Relaxed point defects in LaSb2AsLi4Na2 (R3m)

Each is one defect in a periodic cell, named by the atoms that it adds and removes. Nearby atoms may have rearranged, and its site needn't be the most stable one. Unless it was free, the lattice is the bulk crystal's, which may come from another functional.

La in place of one As atom (As6La8Li28Na14Sb14, charge +1, atomic moments summing to 0.5 μB), loosely relaxed in r2SCAN+rVV10:
70
Lattice="9.2789 8.0358 0 -2.3197 12.0537 0 0 5.3572 11.3116" pbc="T T T"
Sb 4.691 13.43 1.834
Sb -0.075 5.372 1.884
Sb -0.013 13.38 1.883
Sb 6.939 17.3 1.87
Sb 4.52 5.396 1.994
Sb 6.963 9.225 1.973
Sb 2.382 9.435 1.953
Li -0.002 2.639 2.676
Li 2.262 6.726 2.725
Li 0.001 10.717 2.654
Li 4.685 10.721 2.708
Li 2.287 14.732 2.672
Li 4.624 18.676 2.738
Li 6.946 14.711 3.074
Na 2.273 4.001 3.805
Na 4.635 8.025 3.838
Na 0.012 8.07 3.817
Na 6.981 11.985 3.822
Na 2.317 12.069 3.801
Na 4.589 16.056 3.832
Na 6.978 20.047 3.796
Li -0.027 5.358 4.882
Li 6.968 9.335 4.913
Li 2.318 9.384 4.874
Li -0.012 13.377 4.853
Li 4.651 13.378 4.868
Li 2.283 17.395 4.875
Li 6.94 17.375 4.906
Sb 2.308 6.693 5.757
Sb -0.011 10.701 5.786
Sb 4.648 10.708 5.761
Sb 2.32 14.715 5.757
Sb 6.953 14.717 5.834
Sb 4.64 18.724 5.804
Sb 6.955 22.75 5.794
Li 2.321 12.04 6.736
Li 0.005 16.052 6.73
Li 6.962 20.075 6.709
Li 0 8.036 6.762
Li 4.647 8.042 6.751
Li 6.973 12.037 6.771
Li 4.636 16.064 6.775
Na 0.041 5.368 7.719
Na 2.33 9.345 7.708
Na -0.004 13.373 7.745
Na 4.634 13.375 7.717
Na 2.278 17.415 7.693
Na 6.96 17.425 7.792
Na 4.66 21.412 7.793
Li 4.61 10.724 8.762
Li 6.966 14.68 8.782
Li 2.365 14.751 8.754
Li 2.33 6.691 8.856
Li 0.073 10.648 8.911
Li 4.552 18.685 8.875
Li 6.967 22.86 8.897
As 0.049 7.963 9.537
As 2.384 12.038 9.515
As 6.951 12.107 9.514
As 4.624 16.033 9.525
As 0.062 16.106 9.516
As 2.268 20.114 9.509
La 2.269 9.362 11.238
La 4.64 13.375 11.231
La -2.3 17.359 11.234
La 2.347 17.434 11.242
La 0.357 13.562 11.275
La 6.992 17.021 11.299
La 6.97 20.082 11.255
La 4.275 21.632 11.301

La in place of one As atom (As6La8Li28Na14Sb14, charge +5, atomic moments summing to 0.2 μB), loosely relaxed in r2SCAN+rVV10:
70
Lattice="9.2789 8.0358 0 -2.3197 12.0537 0 0 5.3572 11.3116" pbc="T T T"
La 0.537 8.317 0.008
La 6.978 11.429 0.01
La 6.949 14.745 0.126
Sb -0.094 5.392 1.806
Sb 4.723 13.439 1.79
Sb 6.943 17.29 1.827
Sb -0.017 13.377 1.881
Sb 4.485 5.413 2.035
Sb 6.955 9.19 2.031
Sb 2.428 9.473 2.013
Li 0.006 2.615 2.714
Li 0.017 10.742 2.716
Li 2.259 14.726 2.739
Li 2.262 6.739 2.822
Li 4.699 10.737 2.818
Li 4.605 18.665 2.829
Li 6.962 14.706 3.147
Na 2.269 4.002 3.828
Na 0.006 8.083 3.844
Na 2.321 12.08 3.844
Na 4.582 16.041 3.848
Na 6.986 20.047 3.792
Na 4.631 8.034 3.887
Na 6.992 11.979 3.859
Li -0.006 13.385 4.848
Li -0.022 5.36 4.905
Li 6.969 9.33 4.935
Li 2.323 9.387 4.902
Li 4.654 13.375 4.903
Li 2.277 17.396 4.899
Li 6.937 17.375 4.93
Sb 2.324 14.717 5.741
Sb 2.298 6.696 5.759
Sb -0.02 10.711 5.823
Sb 4.648 10.71 5.76
Sb 6.955 14.714 5.825
Sb 4.653 18.719 5.836
Sb 6.958 22.754 5.812
Li 6.96 20.088 6.599
Li 0.009 8.039 6.735
Li 4.649 8.023 6.726
Li 2.336 12.045 6.727
Li -0.003 16.061 6.697
Li 6.966 12.044 6.756
Li 4.625 16.05 6.754
Na 0.037 5.413 7.678
Na 2.384 9.311 7.665
Na 0.059 13.422 7.686
Na 4.636 13.378 7.695
Na 6.962 17.348 7.746
Na 2.237 17.382 7.657
Na 4.588 21.446 7.735
Li 0.196 10.61 8.734
Li 4.577 10.75 8.686
Li 6.97 14.635 8.714
Li 2.393 14.767 8.691
Li 6.963 22.952 8.728
Li 2.322 6.689 8.804
Li 4.466 18.634 8.751
As 0.017 7.999 9.534
As 6.947 12.045 9.525
As 2.351 12.064 9.532
As 4.659 16.032 9.542
As 0.04 16.085 9.52
As 2.291 20.097 9.502
La -2.258 17.328 11.244
La 2.337 17.479 11.23
La 2.24 9.329 11.254
La 4.64 13.386 11.256
La 4.094 21.714 11.309

La in place of one As atom (As6La8Li28Na14Sb14, charge -1, atomic moments summing to 0.4 μB), loosely relaxed in r2SCAN+rVV10:
70
Lattice="9.2789 8.0358 0 -2.3197 12.0537 0 0 5.3572 11.3116" pbc="T T T"
La 2.33 4.024 0.007
La -0.104 7.963 0.04
La 4.628 8.035 0.002
La 2.307 12.032 0.033
La 6.93 12.177 0.031
La 4.709 16.012 0.038
Sb 2.29 9.356 1.916
Sb 6.947 9.391 1.936
Sb 0.003 5.331 2.019
Sb 4.621 5.345 1.95
Sb -0.014 13.389 1.976
Sb 4.597 13.378 2.015
Sb 6.94 17.429 1.999
Li -0.016 2.68 2.591
Li 4.621 18.745 2.56
Li 2.309 6.695 2.67
Li 0.002 10.698 2.681
Li 4.624 10.707 2.676
Li 2.315 14.736 2.713
Li 6.941 14.73 2.665
Na 6.933 20.096 3.732
Na 2.315 3.998 3.846
Na -0.011 8.018 3.818
Na 4.648 8.023 3.823
Na 6.939 12.04 3.843
Na 2.315 12.05 3.84
Na 4.646 16.085 3.845
Li -0.006 5.337 4.906
Li 2.325 9.35 4.85
Li 6.964 9.368 4.908
Li -0.007 13.375 4.899
Li 4.628 13.39 4.9
Li 2.324 17.396 4.886
Li 6.972 17.412 4.891
Sb 2.331 6.682 5.8
Sb 0.049 10.693 5.798
Sb 4.646 10.7 5.8
Sb 2.317 14.728 5.824
Sb 6.963 14.732 5.818
Sb 4.673 18.755 5.931
Sb 6.957 22.71 5.978
Li 7.057 20.014 6.502
Li 4.646 7.987 6.8
Li 0.059 8.071 6.775
Li 2.365 12.026 6.799
Li 6.964 12.096 6.83
Li -0.039 16.082 6.816
Li 4.622 16.058 6.829
Na 2.437 9.334 7.749
Na -0.017 5.513 7.761
Na 0.139 13.434 7.775
Na 4.632 13.394 7.792
Na 2.209 17.331 7.752
Na 6.997 17.274 7.772
Na 4.495 21.509 7.773
Li 0.244 10.586 8.842
Li 2.33 6.709 8.95
Li 4.328 18.585 8.9
Li 6.973 23.133 8.917
Li 4.652 10.741 9.008
Li 2.332 14.714 9.001
Li 6.933 14.741 8.99
As 0.063 8.019 9.567
As 2.399 12.024 9.568
As 6.959 12.151 9.576
As 4.585 16.046 9.574
As 0.027 16.148 9.572
As 2.26 20.097 9.58
La 6.906 20.114 9.731
La -0.006 5.381 11.301

La in place of one Sb atom (As7La8Li28Na14Sb13, charge +2, atomic moments summing to 1 μB), relaxed in r2SCAN+rVV10:
70
Lattice="9.2789 8.0358 0 -2.3197 12.0537 0 0 5.3572 11.3116" pbc="T T T"
La 4.253 7.816 0.009
La -1.92 11.842 0.003
La 2.275 3.948 0.069
La 0.002 8.044 0.075
La 6.924 9.379 0.105
La 2.401 12.059 0.076
La 4.588 16.152 0.087
Sb 4.601 5.322 2.012
Sb 0.004 5.375 2.001
Sb 2.302 9.375 2.008
Sb 0.041 13.357 2.02
Sb 4.624 13.414 1.994
Sb 6.962 17.391 2.01
Li -0.035 2.647 2.644
Li 4.662 10.699 2.694
Li 4.621 18.794 2.659
Li 2.313 14.724 2.824
Li 6.953 14.748 2.826
Li 2.305 6.684 2.851
Li 0.006 10.699 2.855
Na 6.97 12.035 3.832
Na 6.936 20.095 3.844
Na 2.286 3.982 3.894
Na -0.001 8.032 3.9
Na 4.644 8.035 3.879
Na 2.349 12.04 3.894
Na 4.632 16.11 3.885
Li 0.002 5.351 4.935
Li 2.318 9.364 4.948
Li 0.006 13.366 4.941
Li 4.643 13.396 4.925
Li 2.298 17.404 4.947
Li 6.959 17.427 4.93
Li 6.961 9.368 4.973
Sb 4.657 10.708 5.839
Sb 6.963 14.734 5.787
Sb 4.638 18.757 5.846
Sb 6.952 22.77 5.838
Sb 2.317 6.695 5.883
Sb -0.002 10.702 5.88
Sb 2.333 14.722 5.875
Li -0.015 8.026 6.801
Li 4.649 8.039 6.828
Li 2.322 12.039 6.792
Li 6.98 12.079 6.762
Li 0.029 16.069 6.791
Li 4.661 16.057 6.78
Li 6.957 20.109 6.774
Na 0.054 5.347 7.802
Na 2.305 9.354 7.79
Na 4.636 13.349 7.789
Na 0.007 13.399 7.777
Na 2.351 17.41 7.789
Na 6.938 17.453 7.788
Na 4.631 21.465 7.798
Li 6.972 14.734 8.494
Li 2.392 6.691 8.893
Li -0.007 10.714 8.866
Li 4.608 10.662 8.887
Li 2.337 14.728 8.853
Li 4.618 18.815 8.882
Li 6.979 22.78 8.865
As 2.247 11.968 9.571
As 0.113 16.033 9.561
As 2.344 20.101 9.637
As 6.97 20.219 9.57
As -0.083 7.965 9.708
As 6.98 12.181 9.675
As 4.739 16.026 9.653
La 6.947 17.869 11.302

La in place of one Sb atom (As7La8Li28Na14Sb13, charge +4), relaxed in r2SCAN+rVV10:
70
Lattice="9.2789 8.0358 0 -2.3197 12.0537 0 0 5.3572 11.3116" pbc="T T T"
La 2.311 4.022 0.024
La 4.625 8.04 0.032
La 2.317 12.053 0.014
La 6.958 20.073 0.029
Li 6.951 14.738 0.878
Sb -0.009 13.394 1.93
Sb 4.548 5.386 1.957
Sb 6.962 9.284 1.962
Sb 2.365 9.426 1.969
Sb 4.718 13.422 2.041
Sb -0.116 5.418 2.065
Sb 6.952 17.298 2.059
Li 0.026 2.674 2.601
Li -0.027 10.737 2.601
Li 2.291 14.706 2.619
Li 2.312 6.713 2.754
Li 4.65 10.701 2.754
Li 4.62 18.749 2.762
Na 2.393 3.939 3.842
Na 2.176 12.001 3.819
La 6.918 14.733 3.847
Na 7 20.222 3.843
Na 4.638 8.03 3.867
Na 0.347 8.288 3.906
Na 7.028 11.601 3.904
Na 4.214 16.267 3.886
Li 4.32 13.183 4.925
Li 0.016 13.391 4.94
Li 0.277 5.204 4.988
Li 6.982 9.211 5.02
Li 2.448 9.457 5.014
Li 2.183 17.48 5.025
Li 6.948 17.757 4.957
Sb 2.286 6.733 5.9
Sb -0.014 10.713 5.893
Sb 4.719 10.712 5.898
Sb 2.343 14.745 5.878
Sb 4.612 18.678 5.9
Sb 6.978 22.768 5.903
Li -0.014 8.036 6.894
Li 4.624 8.049 6.885
Li 2.325 12.049 6.864
Li 6.997 12.032 6.89
Li 0.021 16.076 6.86
Li 4.622 16.074 6.879
Li 6.96 20.09 6.885
Na 0.014 5.35 7.828
Na 0.014 13.39 7.819
Na 4.677 13.399 7.805
Na 2.324 17.436 7.849
Na 6.955 17.389 7.823
Na 4.655 21.413 7.849
Na 2.289 9.382 7.851
Li 4.616 10.737 8.885
Li 2.364 14.743 8.88
Li 2.316 6.7 8.962
Li -0.031 10.727 8.966
Li 6.974 14.7 8.992
Li 4.675 18.758 8.992
Li 6.98 22.751 8.957
As -0.001 8.016 9.642
As 2.325 12.063 9.616
As 6.96 12.077 9.613
As 0.042 16.09 9.643
As 4.681 16.061 9.617
As 2.316 20.114 9.651
As 6.976 20.105 9.674
La 0.192 13.495 11.285
La 6.961 17.198 11.303
La 4.452 21.57 11.289

La in place of one Sb atom (As7La8Li28Na14Sb13, charge +6), loosely relaxed in r2SCAN+rVV10:
70
Lattice="9.2789 8.0358 0 -2.3197 12.0537 0 0 5.3572 11.3116" pbc="T T T"
La 2.317 4.03 0.006
La 4.588 8.024 0.033
La -2.293 12.015 0.027
La 2.308 12.058 0.013
Li 6.964 14.759 0.865
Sb 6.959 9.287 1.899
Sb 0 13.385 1.906
Sb 4.548 5.383 1.953
Sb 2.379 9.439 1.961
Sb -0.104 5.423 2.07
Sb 4.745 13.439 2.057
Sb 6.941 17.295 2.064
Li 0.027 2.687 2.553
Li -0.035 10.733 2.611
Li 2.315 14.693 2.588
Li 2.32 6.719 2.746
Li 4.654 10.7 2.722
Li 4.611 18.757 2.726
Na 4.643 8.034 3.838
Na 2.129 11.991 3.79
La 6.943 14.728 3.833
Na 0.143 15.939 3.791
Na 6.978 20.298 3.794
Na 0.368 8.303 3.873
Na 7.014 11.584 3.858
Na 4.215 16.27 3.874
Li 4.246 13.14 4.829
Li 6.916 17.881 4.839
Li 0.402 5.126 4.852
Li -0.005 13.387 4.935
Li 6.968 9.209 5.008
Li 2.45 9.471 4.999
Li 2.156 17.482 5.009
Sb 2.239 6.752 5.894
Sb -0.044 10.685 5.884
Sb 4.73 10.74 5.883
Sb 2.356 14.724 5.867
Sb 4.608 18.673 5.904
Sb 6.956 22.78 5.881
Li 4.633 8.057 6.871
Li 2.316 12.044 6.863
Li 0.031 16.061 6.864
Li 6.961 20.102 6.883
Li 0.193 8.175 7.023
Li 7.009 11.783 7.003
Li 4.403 16.182 6.991
Na 0.013 13.385 7.829
Na 4.632 13.366 7.847
Na 0.067 5.319 7.87
Na 2.395 9.437 7.889
Na 6.935 17.447 7.855
Na 2.219 17.501 7.893
Na 4.659 21.294 7.888
Li 4.652 10.738 8.91
Li 2.355 14.75 8.887
Li 2.297 6.729 9.003
Li -0.021 10.728 8.978
Li 4.653 18.727 9.022
Li 6.978 22.734 8.975
Li 6.971 14.674 9.312
As -0.01 8.008 9.636
As 2.322 12.052 9.618
As 6.97 12.065 9.602
As 0.052 16.091 9.641
As 4.687 16.054 9.598
As 2.312 20.115 9.655
As 6.972 20.101 9.673
La 0.206 13.497 11.268
La 6.954 17.229 11.294
La 4.457 21.566 11.274

La in place of one Sb atom (As7La8Li28Na14Sb13, charge -2), loosely relaxed in r2SCAN+rVV10:
70
Lattice="9.2789 8.0358 0 -2.3197 12.0537 0 0 5.3572 11.3116" pbc="T T T"
La -0.007 8.052 0.004
La 7.031 11.741 0.05
La 2.287 12.044 0.017
La 4.622 16.094 0.006
La 4.974 8.154 0.072
La 7.446 9.115 1.479
Sb 2.282 9.404 1.921
Sb -0.231 13.402 1.94
Sb 4.587 13.374 1.918
Sb 4.627 5.335 1.96
Sb -0.021 5.387 1.961
Sb 6.832 17.56 1.959
Li 2.323 6.742 2.598
Li -0.06 10.745 2.614
Li 4.647 10.692 2.605
Li 2.235 14.7 2.613
Li 6.913 14.767 2.622
Li 0.097 2.912 3.1
Li 4.489 18.544 3.086
Na -0.025 8.073 3.795
Na 4.588 8.097 3.825
Na 2.289 12.038 3.798
Na 6.869 12.07 3.8
Na 4.588 15.921 3.842
Na 2.424 4.108 3.861
Na 7.008 20.054 4.034
Li -0.013 5.375 4.843
Li 2.288 9.394 4.869
Li 6.933 9.394 4.92
Li 4.597 13.342 4.907
Li -0.001 13.427 4.884
Li 2.348 17.433 4.925
Li 6.912 17.388 4.906
Sb 2.326 6.708 5.798
Sb -0.012 10.736 5.822
Sb 4.602 10.708 5.838
Sb 2.316 14.73 5.812
Sb 6.94 14.728 5.79
Sb -2.303 14.747 5.878
Sb 4.641 18.753 5.905
Li 0.018 8.078 6.749
Li 4.622 8.035 6.812
Li 6.931 12.03 6.762
Li 2.326 12.068 6.802
Li 0.031 16.086 6.813
Li 4.65 16.054 6.824
Li 6.974 20.102 6.913
Na -0.017 5.385 7.635
Na 2.319 9.427 7.768
Na 0.062 13.406 7.794
Na 4.63 13.378 7.832
Na 2.362 17.38 7.817
Na 6.97 17.406 7.832
Na 4.594 21.412 7.8
Li 2.348 6.728 8.837
Li 6.964 22.74 8.84
Li -0.018 10.72 8.949
Li 6.967 14.718 8.947
Li 4.624 10.747 8.952
Li 4.679 18.722 9.025
Li 2.389 14.699 9.055
As 0.095 8.085 9.406
As 6.971 11.968 9.407
As 0.089 16.04 9.517
As 2.317 12.069 9.609
As 4.599 16.094 9.569
As 2.327 20.104 9.585
As 6.976 20.103 9.608
La -0.012 5.351 10.954
La 2.269 9.387 11.295

La in place of one Sb atom (As7La8Li28Na14Sb13, charge +3, atomic moments summing to 1.2 μB), loosely relaxed in r2SCAN+rVV10:
70
Lattice="9.2789 8.0358 0 -2.3197 12.0537 0 0 5.3572 11.3116" pbc="T T T"
La 2.266 3.94 0.068
La 0.005 8.026 0.066
La 2.418 12.055 0.062
La 4.591 16.167 0.08
La 6.943 9.366 0.218
Sb 4.595 5.337 1.999
Sb -0.01 5.369 1.988
Sb 2.3 9.372 1.991
Sb 0.022 13.361 2.012
Sb 4.627 13.418 1.987
Sb 6.957 17.412 1.998
Li 0.047 2.7 2.725
Li 4.59 10.738 2.749
Li 2.292 6.684 2.843
Li 2.311 14.728 2.815
Li 6.947 14.759 2.83
Li 4.617 18.696 2.751
Li 0.012 10.696 2.859
Na 2.319 4.006 3.905
Na -0.005 8.033 3.894
Na 4.607 8.017 3.899
Na 2.321 12.056 3.901
Na 6.967 12.067 3.854
Na 4.621 16.073 3.89
Na 6.978 20.079 3.873
Li 0.005 5.359 4.924
Li 2.304 9.368 4.938
Li 0.008 13.375 4.941
Li 4.638 13.393 4.923
Li 2.3 17.402 4.943
Li 6.959 17.414 4.92
Li 6.955 9.369 5.06
Sb 4.658 10.703 5.814
Sb 6.961 14.732 5.796
Sb 4.636 18.755 5.819
Sb 6.945 22.77 5.813
Sb 2.313 6.697 5.878
Sb -0.005 10.702 5.874
Sb 2.336 14.723 5.868
Li -0.02 8.031 6.784
Li 4.647 8.035 6.827
Li 2.317 12.039 6.785
Li 6.979 12.082 6.762
Li 4.666 16.048 6.773
Li 0.029 16.07 6.783
Li 6.957 20.108 6.778
Na 0.047 5.363 7.783
Na 2.314 9.354 7.771
Na 4.635 13.347 7.779
Na 0.011 13.395 7.766
Na 2.352 17.409 7.771
Na 6.935 17.451 7.773
Na 4.627 21.461 7.828
Li 6.968 14.736 8.512
Li -0.009 10.715 8.841
Li 2.345 14.724 8.831
Li 6.983 22.782 8.839
Li 2.404 6.688 8.862
Li 4.601 10.658 8.893
Li 4.618 18.82 8.878
As 0.132 16.023 9.527
As 6.968 20.228 9.549
As 2.245 11.965 9.554
As 2.344 20.099 9.631
As -0.097 7.961 9.737
As 6.987 12.192 9.701
As 4.764 16.017 9.687
La 4.253 13.176 11.278
La -1.899 17.185 11.28
La 6.951 17.878 11.271

La in place of one Sb atom (As7La8Li28Na14Sb13, charge +1, atomic moments summing to 0.5 μB), loosely relaxed in r2SCAN+rVV10:
70
Lattice="9.2789 8.0358 0 -2.3197 12.0537 0 0 5.3572 11.3116" pbc="T T T"
La 4.319 7.862 0.047
La -1.978 11.851 0.022
La 6.932 12.43 0.028
La 2.27 3.962 0.081
La 0.001 8.042 0.09
La 6.963 9.387 0.087
La 2.388 12.046 0.084
La 4.606 16.13 0.094
Sb 4.593 5.331 2.016
Sb 0.007 5.369 1.997
Sb 2.281 9.387 2.013
Sb 0.026 13.355 2.015
Sb 4.597 13.436 1.999
Sb 6.961 17.369 2.015
Li -0.036 2.659 2.643
Li 4.692 10.697 2.568
Li 4.627 18.796 2.563
Li 2.308 6.696 2.841
Li -0.007 10.705 2.848
Li 2.3 14.731 2.814
Li 6.95 14.732 2.813
Na 6.945 12.007 3.808
Na 6.903 20.101 3.826
Na 2.288 3.985 3.891
Na -0.006 8.033 3.895
Na 4.674 8.057 3.86
Na 2.366 12.031 3.884
Na 4.622 16.123 3.876
Li -0.008 5.345 4.922
Li 2.323 9.365 4.949
Li 0.002 13.358 4.931
Li 4.642 13.396 4.927
Li 2.297 17.413 4.944
Li 6.954 17.431 4.932
Li 6.952 9.379 4.985
Sb 6.963 14.735 5.778
Sb 6.952 22.769 5.835
Sb 2.316 6.696 5.879
Sb -0.004 10.701 5.883
Sb 4.655 10.71 5.859
Sb 2.333 14.722 5.873
Sb 4.638 18.762 5.855
Li -0.016 8.028 6.804
Li 4.649 8.039 6.834
Li 2.324 12.036 6.804
Li 6.981 12.082 6.77
Li 0.031 16.068 6.801
Li 4.669 16.056 6.787
Li 6.955 20.113 6.785
Na 0.055 5.345 7.81
Na 2.309 9.354 7.803
Na 4.63 13.347 7.813
Na 0.011 13.393 7.789
Na 2.359 17.403 7.797
Na 6.942 17.465 7.812
Na 4.63 21.463 7.821
Li 6.973 14.733 8.484
Li 2.39 6.68 8.907
Li -0.009 10.727 8.903
Li 4.608 10.667 8.92
Li 2.34 14.717 8.882
Li 4.622 18.806 8.899
Li 6.975 22.772 8.874
As 2.27 11.981 9.587
As 6.995 12.162 9.633
As 0.113 16.032 9.551
As 4.733 16.043 9.62
As 2.341 20.094 9.639
As 6.965 20.209 9.584
As -0.047 7.977 9.682

La in place of one Sb atom (As7La8Li28Na14Sb13, charge +5, atomic moments summing to 0.2 μB), relaxed in r2SCAN+rVV10:
70
Lattice="9.2789 8.0358 0 -2.3197 12.0537 0 0 5.3572 11.3116" pbc="T T T"
La 2.316 4.027 0.023
La 4.603 8.031 0.036
La -2.304 12.027 0.024
La 2.314 12.05 0.013
Li 6.958 14.748 0.884
Sb 6.963 9.286 1.93
Sb -0.005 13.391 1.921
Sb 4.55 5.388 1.951
Sb 2.369 9.428 1.962
Sb -0.119 5.427 2.073
Sb 4.743 13.431 2.05
Sb 6.944 17.284 2.071
Li 0.028 2.684 2.586
Li -0.034 10.732 2.604
Li 2.305 14.699 2.601
Li 2.315 6.715 2.748
Li 4.652 10.698 2.736
Li 4.616 18.752 2.744
Na 2.43 3.915 3.815
Na 2.157 11.987 3.798
Na 6.989 20.257 3.813
Na 4.64 8.031 3.856
Na 0.354 8.294 3.892
Na 7.021 11.591 3.879
La 6.924 14.731 3.855
Na 4.212 16.27 3.877
Li 0.343 5.166 4.918
Li 4.279 13.158 4.87
Li 0.009 13.388 4.937
Li 6.933 17.821 4.896
Li 6.979 9.209 5.016
Li 2.451 9.462 5.008
Li 2.172 17.481 5.019
Sb 2.267 6.743 5.902
Sb -0.027 10.7 5.889
Sb 4.727 10.725 5.893
Sb 2.352 14.738 5.874
Sb 4.609 18.674 5.905
Sb 6.968 22.774 5.894
Li 4.626 8.052 6.882
Li 7.004 11.919 6.944
Li 2.316 12.048 6.858
Li 0.027 16.071 6.861
Li 4.529 16.121 6.934
Li 6.959 20.097 6.881
Li 0.08 8.1 6.958
Na 0.045 5.336 7.843
Na 0.012 13.388 7.824
Na 4.644 13.379 7.819
Na 6.943 17.424 7.837
Na 2.334 9.416 7.868
Na 2.284 17.46 7.869
Na 4.654 21.356 7.869
Li 4.634 10.736 8.897
Li 2.357 14.748 8.885
Li 2.311 6.716 8.978
Li -0.027 10.728 8.971
Li 4.665 18.746 9.011
Li 6.977 22.743 8.964
Li 6.971 14.69 9.128
As -0.005 8.014 9.639
As 2.323 12.059 9.615
As 6.965 12.072 9.605
As 0.044 16.09 9.643
As 4.682 16.06 9.611
As 2.314 20.115 9.653
As 6.974 20.103 9.673
La 0.194 13.497 11.278
La 6.963 17.22 11.3
La 4.451 21.567 11.286

La in place of one Sb atom (As7La8Li28Na14Sb13, charge -1, atomic moments summing to 1.4 μB), loosely relaxed in r2SCAN+rVV10:
70
Lattice="9.2789 8.0358 0 -2.3197 12.0537 0 0 5.3572 11.3116" pbc="T T T"
La 2.29 4.004 0.008
La -0.031 7.992 0.028
La 2.243 12.048 0.009
La 4.61 16.057 0.012
La 8.021 9.913 1.088
Sb 4.612 5.368 1.945
Sb 2.307 9.372 1.942
Sb -0.068 5.222 1.966
Sb -0.147 13.37 1.974
Sb 4.514 13.418 1.997
Sb 6.953 17.273 2.02
Li 4.726 10.696 2.467
Li 4.665 18.805 2.536
Li 2.294 6.698 2.643
Li -0.014 10.67 2.736
Li 2.232 14.727 2.677
Li 6.92 14.667 2.763
Li 0.285 2.84 3.355
Na 4.683 8.088 3.781
Na 2.328 12.01 3.827
Na 4.586 16.091 3.823
Na 2.474 4.13 3.91
Na -0.005 7.987 3.866
Na 6.872 12.046 3.864
Na 6.95 19.992 3.855
Li -0.025 5.334 4.936
Li 2.321 9.355 4.892
Li 6.987 9.389 4.914
Li -0.009 13.378 4.92
Li 4.592 13.395 4.908
Li 6.935 17.357 4.91
Li 2.35 17.471 4.917
Sb 2.306 6.694 5.844
Sb -0.011 10.694 5.837
Sb 4.632 10.705 5.837
Sb 2.302 14.733 5.819
Sb 6.937 14.712 5.84
Sb 4.64 18.768 5.816
Sb 6.958 22.775 5.963
Li -0.011 8.034 6.832
Li 4.629 8.031 6.786
Li 2.326 12.047 6.795
Li 6.931 12.055 6.832
Li -0.002 16.068 6.832
Li 4.614 16.074 6.789
Li 6.951 20.085 6.814
Na -0.046 5.381 7.797
Na 2.321 9.376 7.79
Na 0.024 13.376 7.801
Na 4.632 13.399 7.781
Na 2.299 17.379 7.783
Na 6.927 17.384 7.765
Na 4.589 21.43 7.791
Li 4.555 18.747 8.827
Li 6.946 22.734 8.844
Li 2.312 6.692 8.901
Li -0.019 10.696 8.909
Li 4.614 10.71 8.92
Li 2.33 14.707 8.93
Li 6.957 14.749 9.038
As 0.089 15.98 9.517
As 4.551 16.102 9.543
As 6.931 20.175 9.505
As -0.019 8.032 9.603
As 2.324 12.035 9.582
As 6.914 12.042 9.57
As 2.304 20.087 9.581
La -2.157 17.032 11.194
La 6.72 17.665 11.207
La 4.654 13.406 11.293

La in place of one Na atom (As7La8Li28Na13Sb14, charge +2), relaxed in r2SCAN+rVV10:
70
Lattice="9.2789 8.0358 0 -2.3197 12.0537 0 0 5.3572 11.3116" pbc="T T T"
La 6.944 12.078 0.003
La 4.612 16.044 0
Sb 4.596 5.333 1.92
Sb -0.013 5.39 1.918
Sb 2.346 9.356 1.919
Sb 4.625 13.387 1.944
Sb 6.967 9.358 1.963
Sb -0.032 13.382 1.96
Sb 6.948 17.426 1.962
Li -0.009 2.799 2.516
Li 0.106 10.657 2.495
Li 4.531 18.684 2.497
Li 2.316 6.696 2.702
Li 4.639 10.72 2.718
Li 2.319 14.728 2.716
Li 6.945 14.73 2.717
Na 2.3 4.032 3.82
Na 0.026 8.043 3.821
Na 4.638 8.009 3.821
Na 2.327 12.031 3.83
Na 6.97 12.064 3.839
Na 4.612 16.071 3.839
La 6.958 20.08 3.929
Li 0.008 5.375 4.874
Li 2.337 9.353 4.879
Li 4.638 13.389 4.889
Li 2.293 17.405 4.879
Li 6.788 9.469 4.964
Li 0.169 13.49 4.956
Li 6.961 17.204 4.962
Sb 2.32 6.696 5.814
Sb -0.011 10.716 5.819
Sb 4.604 10.726 5.844
Sb 6.966 14.686 5.844
Sb 2.352 14.758 5.844
Sb 4.666 18.763 5.833
Sb 6.965 22.745 5.826
Li 0.014 8.003 6.799
Li 4.609 8.044 6.803
Li 2.339 12.075 6.811
Li 6.939 12.057 6.82
Li 0.034 16.102 6.803
Li 4.656 16.052 6.825
Li 6.973 20.094 7.053
Na 0.007 5.337 7.742
Na 2.306 9.385 7.754
Na 0.039 13.427 7.799
Na 4.634 13.395 7.774
Na 2.342 17.427 7.769
Na 6.971 17.376 7.799
Na 4.601 21.435 7.799
Li 2.338 6.702 8.866
Li 0.007 10.722 8.938
Li 4.634 10.719 8.896
Li 6.966 14.722 8.888
Li 2.34 14.754 8.901
Li 4.649 18.751 8.93
Li 6.962 22.758 8.931
As 0.014 8.05 9.585
As 2.331 12.069 9.583
As 6.981 12.053 9.595
As 0.013 16.085 9.59
As 4.66 16.086 9.589
As 2.335 20.089 9.584
As 6.978 20.102 9.628
La 0.012 5.353 11.223
La 2.327 9.388 11.286
La 0.021 13.387 11.307
La 4.638 13.383 11.289
La 2.362 17.412 11.296
